Relaxed surfaces of NdLuSc2O6 (Pmn21)

Miller indices refer to the conventional cell with roughly a = 7.9 Å, b = 5.7 Å, c = 5.5 Å. A slab's termination, or an adsorbate's site, needn't be the most stable one. Unless it was free, the lattice is the bulk crystal's, which may come from another functional.

A (010) slab (4 Lu, 4 Nd, 24 O and 8 Sc atoms), relaxed in r2SCAN:
40
Lattice="5.4629 0 0 0 7.9458 0 0 0 26.5233" pbc="T T F"
O 3.575 2.013 8.121
O 3.575 5.933 8.121
O 0.553 3.973 8.581
Lu 2.938 0 8.852
Sc 5.363 2.082 9.036
Sc 5.363 5.864 9.036
Nd 2.762 3.973 9.118
O 4.99 0 9.245
O 1.682 1.467 10.069
O 1.682 6.479 10.069
O 4.506 2.54 10.782
O 4.506 5.406 10.782
Nd 0.183 0 11.531
O 1.985 3.973 11.539
Sc 2.749 2.028 11.794
Sc 2.749 5.918 11.794
O 3.355 0 12.044
Lu 5.366 3.973 12.263
O 1.206 1.475 13.056
O 1.206 6.471 13.056
O 3.937 2.498 13.467
O 3.937 5.448 13.467
Lu 2.635 0 14.26
O 0.623 3.973 14.48
Sc 0.017 1.945 14.73
Sc 0.017 6.001 14.73
O 4.717 0 14.984
Nd 2.915 3.973 14.992
O 1.775 1.433 15.741
O 1.775 6.513 15.741
O 4.413 2.506 16.455
O 4.413 5.44 16.455
O 2.258 3.973 17.279
Nd 0.031 0 17.405
Sc 2.631 1.891 17.487
Sc 2.631 6.055 17.487
Lu 0.206 3.973 17.671
O 3.285 0 17.943
O 0.843 1.96 18.403
O 0.843 5.986 18.403

A (010) slab (4 Lu, 4 Nd, 24 O and 8 Sc atoms), relaxed in r2SCAN:
40
Lattice="5.4629 0 0 0 7.9458 0 0 0 26.2695" pbc="T T F"
O 4.672 2.239 8.04
O 4.672 5.706 8.04
O 2.035 3.973 8.526
Nd 5.372 0 8.609
O 3.132 0 8.931
Sc 2.859 2.131 8.891
Sc 2.859 5.815 8.891
Lu 5.46 3.973 9.072
O 1.151 1.443 10.028
O 1.151 6.503 10.028
O 3.752 2.461 10.611
O 3.752 5.485 10.611
Lu 2.527 0 11.266
O 0.581 3.973 11.299
Sc 5.459 2 11.668
Sc 5.459 5.945 11.668
O 4.682 0 11.84
Nd 2.785 3.973 12.111
O 1.695 1.455 12.783
O 1.695 6.491 12.783
O 4.427 2.518 13.487
O 4.427 5.428 13.487
Nd 0.053 0 14.158
O 1.951 3.973 14.429
Sc 2.728 1.972 14.601
Sc 2.728 5.973 14.601
O 3.312 0 14.97
Lu 5.258 3.973 15.004
O 1.021 1.512 15.659
O 1.021 6.434 15.659
O 3.882 2.53 16.242
O 3.882 5.416 16.242
Lu 2.728 0 17.198
O 0.401 3.973 17.338
Sc 0.127 1.842 17.378
Sc 0.127 6.104 17.378
O 4.767 0 17.743
Nd 2.641 3.973 17.66
O 1.94 1.734 18.229
O 1.94 6.212 18.229

A (211) slab (8 Lu, 8 Nd, 48 O and 16 Sc atoms), relaxed in r2SCAN with the first 31 atoms held:
80
Lattice="7.9209 0 0 -0.3855 11.2128 0 0 0 26.3163" pbc="T T F"
O 0.735 4.75 11.213
Lu 0.669 2.347 11.562
Nd 4.515 2.204 11.706
Sc 2.724 4.891 11.813
Sc 6.689 4.898 11.825
O 0.561 9.767 11.815
Sc 2.535 10.495 11.816
Sc 6.492 10.507 11.823
Lu 1.02 7.588 11.929
Nd 4.784 7.5 12.018
O 4.502 11.107 11.961
O 4.715 4.901 12.553
O 7.034 6.814 12.706
O 2.957 8.733 12.843
O 7.588 0.965 12.95
O 2.308 3.116 12.864
O 2.069 6.157 13.366
O 7.111 3.878 13.591
O 6.076 9.464 13.601
O 2.746 0.225 13.693
O 4.888 1.958 14.016
Lu 4.437 10.768 14.366
Nd 0.362 10.625 14.509
Sc 2.921 2.107 14.628
Sc 6.878 2.1 14.616
O 4.715 6.976 14.618
Sc 2.724 7.716 14.626
Sc 6.689 7.703 14.619
Lu 5.173 4.797 14.732
Nd 1.016 4.709 14.821
O 0.735 8.316 14.764
O 2.127 0.467 7.905
O 6.24 4.018 8.114
O 6.428 9.634 8.127
O 2.42 5.681 8.18
O 4.573 7.306 8.405
Nd 0.407 5.002 8.944
Lu 4.542 5.129 8.851
Sc 2.677 1.916 8.991
Sc 2.665 7.527 9.008
Sc 6.377 7.871 9.042
O 4.747 1.402 9.133
Sc 6.604 2.28 9.051
Nd 0.57 10.332 9.136
O 0.739 2.727 9.22
Lu 4.814 10.508 9.265
O 0.554 7.69 9.421
O 2.886 9.537 9.819
O 7.121 0.393 10.071
O 6.132 5.998 10.128
O 3.462 3.762 10.16
O 5.793 8.977 10.614
O 2.32 1.033 10.798
O 2.902 6.709 10.818
O 6.501 3.048 10.898
O 0.942 2.11 15.278
O 3.265 3.985 15.516
O 6.519 0.295 15.575
O 7.05 5.925 15.595
O 3.488 9.357 15.694
O 6.165 3.345 16.177
O 3.281 1.052 16.4
O 2.322 6.586 16.366
O 6.508 8.747 16.513
O 0.743 10.436 16.97
O 0.883 4.206 17.221
Lu 0.756 7.984 17.181
Nd 4.56 7.737 17.317
Sc 2.82 10.369 17.323
Lu 1.282 2.08 17.419
Sc 2.938 4.74 17.39
Sc 6.935 5.143 17.445
Sc 6.601 10.71 17.367
Nd 5.05 1.964 17.643
O 4.83 5.466 17.562
O 4.685 10.787 18.028
O 7.368 1.336 18.161
O 2.589 8.611 18.211
O 7.461 6.753 18.32
O 3.087 2.995 18.356

A (001) slab (4 Lu, 4 Nd, 24 O and 8 Sc atoms), relaxed in r2SCAN with the first 15 atoms held:
40
Lattice="5.7356 0 0 0 7.9458 0 0 0 25.8496" pbc="T T F"
Lu 3.927 0 11.347
Sc 1.437 1.993 11.49
Sc 1.437 5.953 11.49
Nd 4.62 3.973 11.573
O 1.768 0 12.093
O 3.102 2.517 12.627
O 3.102 5.429 12.627
O 0.361 2.509 13.223
O 0.361 5.437 13.223
O 4.551 0 13.457
Lu 1.809 3.973 14.079
Sc 4.299 1.98 14.222
Sc 4.299 5.966 14.222
Nd 1.115 0 14.305
O 3.967 3.973 14.824
O 0.633 2.258 8.035
O 0.633 5.687 8.035
O 4.553 0 8.207
Nd 1.233 0 8.711
Lu 1.653 3.973 8.733
Sc 4.496 1.946 8.788
Sc 4.496 6 8.788
O 3.862 3.973 8.94
O 2.696 1.484 9.894
O 2.696 6.462 9.894
O 5.347 1.537 10.566
O 5.347 6.408 10.566
O 1.146 3.973 10.769
O 2.547 1.586 15.209
O 2.547 6.36 15.209
O 5.424 1.457 15.906
O 5.424 6.489 15.906
O 1.145 3.973 16.541
Lu 3.942 0 16.92
Sc 1.603 1.937 16.919
Sc 1.603 6.009 16.919
Nd 4.466 3.973 17.026
O 1.721 0 17.344
O 3.438 2.086 17.784
O 3.438 5.859 17.784

A (410) slab (12 Lu, 12 Nd, 72 O and 24 Sc atoms), relaxed in r2SCAN:
120
Lattice="5.4629 0 0 0 24.2795 0 0 0 27.884" pbc="T T F"
O 2.121 21.873 7.964
Lu 0.151 21.981 8.445
O 1.003 16.602 8.692
O 1.988 6.891 8.824
O 4.556 20.112 8.782
O 0.274 24.055 8.775
O 4.495 4.512 8.874
Sc 0.051 18.289 8.903
Sc 0.197 6.132 9.022
Nd 2.499 0.163 9.128
Nd 0.089 14.699 9.516
Sc 2.797 20.843 9.574
O 1.636 19.08 9.717
O 1.925 2.3 9.768
Sc 2.636 8.618 9.775
O 1.041 9.716 9.809
O 3.374 15.17 9.754
O 4.476 7.407 9.919
Lu 5.423 3.099 10.148
O 3.69 22.684 10.112
O 1.387 12.876 10.202
Lu 2.497 17.057 10.461
O 0.971 21.844 10.469
Nd 3.011 5.611 10.619
Sc 0.162 11.291 10.593
O 4.616 17.81 10.624
O 0.765 5.092 10.719
O 3.932 10.035 10.68
Sc 5.299 23.709 10.836
O 4.394 1.224 10.851
Sc 2.687 14.04 11.339
O 1.087 15.49 11.381
O 1.707 0.112 11.487
O 4.354 12.859 11.519
O 2.057 7.775 11.558
Lu 5.393 8.451 11.622
Nd 0.089 19.953 11.556
Sc 2.704 2.092 11.671
O 3.302 20.513 11.667
O 3.916 3.763 11.751
O 1.69 18.016 12.347
O 0.674 10.53 12.392
Lu 2.601 22.558 12.352
O 1.065 2.968 12.538
Nd 2.959 10.982 12.538
O 3.818 15.525 12.493
Sc 5.393 16.859 12.478
O 4.518 6.571 12.623
Sc 0.028 4.783 12.714
O 4.656 23.222 12.743
O 1.952 13.228 13.221
Lu 5.312 13.787 13.356
Sc 2.745 19.532 13.429
O 1.182 20.938 13.355
Nd 0.006 1.155 13.536
Sc 2.825 7.401 13.471
O 4.005 9.134 13.475
O 1.73 5.559 13.611
O 4.457 18.364 13.577
O 3.26 1.726 13.709
O 0.528 15.834 14.175
O 4.462 12.001 14.273
Nd 2.737 16.404 14.348
O 1.726 23.475 14.307
O 1.274 8.426 14.409
Sc 0.094 10.158 14.413
Lu 2.58 3.772 14.528
O 3.913 20.901 14.529
Sc 0.013 22.307 14.455
O 4.683 4.332 14.663
O 1.924 18.617 15.141
Sc 2.759 12.777 15.17
Nd 0.227 6.578 15.346
O 1.787 10.989 15.261
O 3.796 14.591 15.346
Sc 2.662 0.701 15.406
O 1.087 2.035 15.391
O 3.406 7.03 15.492
Lu 5.333 19.281 15.532
O 4.422 23.823 15.537
O 1.185 13.796 16.133
Sc 5.435 15.467 16.213
O 0.571 21.326 16.217
Lu 2.662 9.109 16.262
O 4.789 9.785 16.326
Nd 2.82 21.886 16.328
O 1.622 4.701 16.365
O 4.438 17.448 16.397
O 3.819 2.069 16.503
Sc 5.418 3.52 16.545
O 1.663 16.335 17.033
Sc 2.568 18.13 17.048
O 1.2 7.524 17.204
O 3.497 12.467 17.165
Sc 2.893 6.269 17.291
Nd 0.28 11.949 17.265
O 1.884 24.029 17.26
Lu 5.229 0.502 17.423
O 3.702 19.995 17.415
O 4.119 4.684 17.682
Lu 2.692 14.461 17.735
O 0.959 19.155 17.772
O 1.744 10.153 17.965
O 0.642 2.39 18.13
O 3.773 7.843 18.075
Sc 5.367 8.942 18.109
O 4.657 15.26 18.116
O 4.368 22.759 18.167
Sc 0.066 20.996 18.31
Nd 2.821 2.86 18.368
Nd 5.231 17.396 18.756
Sc 2.929 11.427 18.862
O 1.763 13.047 19.01
Sc 2.782 23.55 18.981
O 4.719 10.668 19.06
O 3.005 17.784 19.109
O 1.824 21.727 19.102
O 3.735 0.958 19.192
Lu 2.882 19.858 19.439
O 4.853 19.966 19.92
